Relaxed structures: Ag2TiF6

In Ag2TiF6, every Ag atom was replaced by Li, Cu or Au. Each began in the structure of Ag2TiF6, and the atoms and the lattice relaxed within its symmetry.

Ag2TiF6 (P-31m), relaxed in LDA+U (Quantum ESPRESSO) (doubtful: it relaxed to a cell whose proportions differ from the given one's by over 8%):
{"group": "P-31m", "cell": {"a": 5.217, "c": 5.108}, "sites": [["Ag", "2c", "1/3", "2/3", 0], ["F", "6k", 0, 0.2912, 0.2872], ["Ti", "1b", 0, 0, 0.5]]}

Ag2TiF6 (P-31m), relaxed in MS2 (VASP):
{"group": "P-31m", "cell": {"a": 5.472, "c": 5.018}, "sites": [["Ag", "2c", "1/3", "2/3", 0], ["F", "6k", 0, 0.2813, 0.2825], ["Ti", "1b", 0, 0, 0.5]]}

Ag2TiF6 (P-31m), relaxed in HSE06 (our DFT code):
{"group": "P-31m", "cell": {"a": 5.652, "c": 4.899}, "sites": [["Ag", "2c", "1/3", "2/3", 0], ["F", "6k", 0, 0.271, 0.2807], ["Ti", "1b", 0, 0, 0.5]]}

Ag2TiF6 (P-31m), relaxed in AM05 (SIESTA):
{"group": "P-31m", "cell": {"a": 5.565, "c": 4.925}, "sites": [["Ag", "2c", "1/3", "2/3", 0], ["F", "6k", 0, 0.2771, 0.2805], ["Ti", "1b", 0, 0, 0.5]]}

Li2TiF6 (P-31m), relaxed in LDA+U (Quantum ESPRESSO):
{"group": "P-31m", "cell": {"a": 4.761, "c": 4.36}, "sites": [["F", "6k", 0, 0.3197, 0.2512], ["Li", "2c", "1/3", "2/3", 0], ["Ti", "1b", 0, 0, 0.5]]}

Li2TiF6 (P-31m), relaxed in MS2 (VASP):
{"group": "P-31m", "cell": {"a": 4.847, "c": 4.425}, "sites": [["F", "6k", 0, 0.317, 0.2523], ["Li", "2c", "1/3", "2/3", 0], ["Ti", "1b", 0, 0, 0.5]]}

Cu2TiF6 (P-31m), unstable to distortion according to a learned potential, relaxed in LDA+U (Quantum ESPRESSO):
{"group": "P-31m", "cell": {"a": 5.049, "c": 4.62}, "sites": [["Cu", "2c", "1/3", "2/3", 0], ["F", "6k", 0, 0.3032, 0.2656], ["Ti", "1b", 0, 0, 0.5]]}

Cu2TiF6 (P-31m), unstable to distortion according to a learned potential, relaxed in MS2 (VASP):
{"group": "P-31m", "cell": {"a": 5.067, "c": 4.753}, "sites": [["Cu", "2c", "1/3", "2/3", 0], ["F", "6k", 0, 0.3063, 0.2647], ["Ti", "1b", 0, 0, 0.5]]}

Cu2TiF6 (P-31m), unstable to distortion according to a learned potential, relaxed in HSE06 (our DFT code):
{"group": "P-31m", "cell": {"a": 5.216, "c": 4.74}, "sites": [["Cu", "2c", "1/3", "2/3", 0], ["F", "6k", 0, 0.2931, 0.2704], ["Ti", "1b", 0, 0, 0.5]]}

Au2TiF6 (P-31m), unstable to distortion according to a learned potential, relaxed in PBEsol (our DFT code):
{"group": "P-31m", "cell": {"a": 4.905, "c": 5.894}, "sites": [["Au", "2c", "1/3", "2/3", 0], ["F", "6k", 0, 0.3077, 0.3114], ["Ti", "1b", 0, 0, 0.5]]}

Au2TiF6 (P-31m), unstable to distortion according to a learned potential, relaxed in LDA+U (Quantum ESPRESSO):
{"group": "P-31m", "cell": {"a": 4.761, "c": 5.897}, "sites": [["Au", "2c", "1/3", "2/3", 0], ["F", "6k", 0, 0.3157, 0.3122], ["Ti", "1b", 0, 0, 0.5]]}

Au2TiF6 (P-31m), unstable to distortion according to a learned potential, relaxed in MS2 (VASP):
{"group": "P-31m", "cell": {"a": 4.891, "c": 5.942}, "sites": [["Au", "2c", "1/3", "2/3", 0], ["F", "6k", 0, 0.3099, 0.3114], ["Ti", "1b", 0, 0, 0.5]]}

Au2TiF6 (P-31m), unstable to distortion according to a learned potential, relaxed in HSE06 (our DFT code) (doubtful: it relaxed to a cell whose proportions differ from the given one's by over 8%):
{"group": "P-31m", "cell": {"a": 5.33, "c": 5.51}, "sites": [["Au", "2c", "1/3", "2/3", 0], ["F", "6k", 0, 0.2841, 0.3013], ["Ti", "1b", 0, 0, 0.5]]}

Au2TiF6 (P-31m), unstable to distortion according to a learned potential, relaxed in AM05 (SIESTA):
{"group": "P-31m", "cell": {"a": 5.067, "c": 5.778}, "sites": [["Au", "2c", "1/3", "2/3", 0], ["F", "6k", 0, 0.3006, 0.3091], ["Ti", "1b", 0, 0, 0.5]]}

Au2TiF6 (P-31m), held on the lattice of Ag2TiF6, relaxed in r2SCAN (our DFT code):
{"group": "P-31m", "cell": {"a": 5.503, "c": 4.952}, "sites": [["Au", "2c", "1/3", "2/3", 0], ["F", "6k", 0, 0.2789, 0.2856], ["Ti", "1b", 0, 0, 0.5]]}

Au2TiF6 (P-31m), held on the lattice of Ag2TiF6, relaxed in PBEsol (our DFT code):
{"group": "P-31m", "cell": {"a": 5.446, "c": 5.002}, "sites": [["Au", "2c", "1/3", "2/3", 0], ["F", "6k", 0, 0.2819, 0.2876], ["Ti", "1b", 0, 0, 0.5]]}

Au2TiF6 (P-31m), held on the lattice of Ag2TiF6, relaxed in LDA+U (Quantum ESPRESSO) (doubtful: it relaxed to a cell whose proportions differ from the given one's by over 8%):
{"group": "P-31m", "cell": {"a": 5.217, "c": 5.109}, "sites": [["Au", "2c", "1/3", "2/3", 0], ["F", "6k", 0, 0.2937, 0.2954], ["Ti", "1b", 0, 0, 0.5]]}

Au2TiF6 (P-31m), held on the lattice of Ag2TiF6, relaxed in MS2 (VASP):
{"group": "P-31m", "cell": {"a": 5.471, "c": 5.019}, "sites": [["Au", "2c", "1/3", "2/3", 0], ["F", "6k", 0, 0.282, 0.2869], ["Ti", "1b", 0, 0, 0.5]]}

Au2TiF6 (P-31m), held on the lattice of Ag2TiF6, relaxed in HSE06 (our DFT code):
{"group": "P-31m", "cell": {"a": 5.652, "c": 4.9}, "sites": [["Au", "2c", "1/3", "2/3", 0], ["F", "6k", 0, 0.2706, 0.2829], ["Ti", "1b", 0, 0, 0.5]]}
